Relaxed crystal structures

Ge2SeS (P21/m), relaxed in optB86b-vdW:
{"group": "P2_1/m", "cell": {"a": 4.348, "b": 3.783, "c": 10.709, "beta": 90.58}, "sites": [["Ge", "2e", 0.1048, 0.25, 0.3689], ["Ge", "2e", 0.3665, 0.25, 0.8862], ["Se", "2e", 0.4939, 0.25, 0.65], ["S", "2e", 0.9988, 0.25, 0.1438]]}

GeSe (Pnma), relaxed in optB86b-vdW:
{"group": "Pnma", "cell": {"a": 8.379, "b": 3.825, "c": 5.905}, "sites": [["Ge", "4c", 0.3662, 0.25, 0.9632], ["Se", "4c", 0.3355, 0.25, 0.3949]]}

GeS (Pnma), relaxed in optB86b-vdW:
{"group": "Pnma", "cell": {"a": 8.261, "b": 3.664, "c": 5.588}, "sites": [["Ge", "4c", 0.3626, 0.25, 0.9566], ["S", "4c", 0.3284, 0.25, 0.3892]]}

GeSe (P21/m), relaxed in optB86b-vdW:
{"group": "P2_1/m", "cell": {"a": 8.702, "b": 3.823, "c": 5.884, "beta": 107.01}, "sites": [["Ge", "2e", 0.1328, 0.75, 0.0238], ["Se", "2e", 0.1698, 0.75, 0.4703], ["Ge", "2e", 0.3774, 0.25, 0.6085], ["Se", "2e", 0.3351, 0.25, 0.0341]]}

GeS (P21/m), relaxed in optB86b-vdW:
{"group": "P2_1/m", "cell": {"a": 8.534, "b": 3.659, "c": 5.589, "beta": 106.86}, "sites": [["Ge", "2e", 0.138, 0.75, 0.022], ["S", "2e", 0.1763, 0.75, 0.4685], ["Ge", "2e", 0.3744, 0.25, 0.6093], ["S", "2e", 0.3312, 0.25, 0.0329]]}

GeS (P21/m), relaxed in r2SCAN+rVV10:
{"group": "P2_1/m", "cell": {"a": 8.564, "b": 3.629, "c": 5.6, "beta": 106.33}, "sites": [["Ge", "2e", 0.1346, 0.75, 0.0215], ["S", "2e", 0.1765, 0.75, 0.4614], ["Ge", "2e", 0.3701, 0.25, 0.6063], ["S", "2e", 0.3235, 0.25, 0.021]]}

Ge2SeS (P21/m), relaxed in optB86b-vdW:
{"group": "P2_1/m", "cell": {"a": 8.679, "b": 3.754, "c": 5.761, "beta": 108.13}, "sites": [["Ge", "2e", 0.1309, 0.75, 0.028], ["S", "2e", 0.1741, 0.75, 0.4625], ["Ge", "2e", 0.3678, 0.25, 0.5948], ["Se", "2e", 0.3354, 0.25, 0.035]]}

GeS (Pnma), relaxed in optB86b-vdW:
{"group": "Pnma", "cell": {"a": 7.92, "b": 3.682, "c": 5.597}, "sites": [["Ge", "4c", 0.3771, 0.25, 0.1772], ["S", "4c", 0.3279, 0.25, 0.6138]]}

GeSe (C2/m), relaxed in optB86b-vdW:
{"group": "C2/m", "cell": {"a": 17.927, "b": 3.818, "c": 8.421, "beta": 96.96}, "sites": [["Ge", "4i", 0.4242, 0, 0.4146], ["Se", "4i", 0.2816, 0, 0.3428], ["Ge", "4i", 0.759, 0, 0.1346], ["Se", "4i", 0.6167, 0, 0.1248], ["Ge", "4i", 0.0978, 0, 0.3231], ["Se", "4i", 0.9557, 0, 0.2293]]}

GeSe (Pbam), relaxed in optB86b-vdW:
{"group": "Pbam", "cell": {"a": 8.521, "b": 11.737, "c": 3.817}, "sites": [["Ge", "4g", 0.205, 0.8564, 0], ["Se", "4g", 0.2515, 0.0723, 0], ["Ge", "4h", 0.0585, 0.1187, 0.5], ["Se", "4h", 0.0922, 0.3342, 0.5]]}

GeSe (Pmc21), no spin, relaxed in optB86b-vdW:
{"group": "Pmc2_1", "cell": {"a": 3.818, "b": 17.748, "c": 8.442}, "sites": [["Ge", "2a", 0, 0.9105, 0.5], ["Se", "2a", 0, 0.0529, 0.4693], ["Ge", "2b", 0.5, 0.0699, 0.2658], ["Se", "2b", 0.5, 0.2119, 0.3209], ["Ge", "2a", 0, 0.243, 0.1271], ["Se", "2a", 0, 0.3858, 0.1644], ["Ge", "2b", 0.5, 0.4075, 0.3659], ["Se", "2b", 0.5, 0.5507, 0.335], ["Ge", "2a", 0, 0.5734, 0.1329], ["Se", "2a", 0, 0.7167, 0.1588], ["Ge", "2b", 0.5, 0.7358, 0.3612], ["Se", "2b", 0.5, 0.8789, 0.3064]]}

GeSe (Pmc21), no spin, relaxed in optB86b-vdW:
{"group": "Pmc2_1", "cell": {"a": 3.812, "b": 23.907, "c": 8.419}, "sites": [["Ge", "2a", 0, 0.9336, 0.5995], ["Se", "2a", 0, 0.0394, 0.5698], ["Ge", "2b", 0.5, 0.0528, 0.3663], ["Se", "2b", 0.5, 0.1577, 0.4239], ["Ge", "2a", 0, 0.1802, 0.2286], ["Se", "2a", 0, 0.2854, 0.2924], ["Ge", "2b", 0.5, 0.3086, 0.0971], ["Se", "2b", 0.5, 0.4147, 0.1299], ["Ge", "2a", 0, 0.4308, 0.332], ["Se", "2a", 0, 0.537, 0.3014], ["Ge", "2b", 0.5, 0.5543, 0.0995], ["Se", "2b", 0.5, 0.6607, 0.1271], ["Ge", "2a", 0, 0.6762, 0.3292], ["Se", "2a", 0, 0.7816, 0.27], ["Ge", "2b", 0.5, 0.8043, 0.465], ["Se", "2b", 0.5, 0.9099, 0.4043]]}

GeSe (Pnma), no spin, relaxed in optB86b-vdW:
{"group": "Pnma", "cell": {"a": 8.479, "b": 3.808, "c": 17.901}, "sites": [["Ge", "4c", 0.5047, 0.25, 0.1625], ["Se", "4c", 0.4739, 0.25, 0.3038], ["Ge", "4c", 0.2711, 0.75, 0.3207], ["Se", "4c", 0.325, 0.75, 0.4613], ["Ge", "4c", 0.1303, 0.25, 0.4903], ["Se", "4c", 0.1897, 0.25, 0.6314]]}

GeSe (Pmc21), relaxed in optB86b-vdW:
{"group": "Pmc2_1", "cell": {"a": 3.818, "b": 17.749, "c": 8.441}, "sites": [["Ge", "2a", 0, 0.9105, 0.5], ["Se", "2a", 0, 0.0529, 0.4693], ["Ge", "2b", 0.5, 0.0699, 0.2659], ["Se", "2b", 0.5, 0.2119, 0.321], ["Ge", "2a", 0, 0.243, 0.1272], ["Se", "2a", 0, 0.3858, 0.1645], ["Ge", "2b", 0.5, 0.4075, 0.3661], ["Se", "2b", 0.5, 0.5507, 0.3351], ["Ge", "2a", 0, 0.5734, 0.133], ["Se", "2a", 0, 0.7167, 0.1589], ["Ge", "2b", 0.5, 0.7358, 0.3612], ["Se", "2b", 0.5, 0.8788, 0.3064]]}
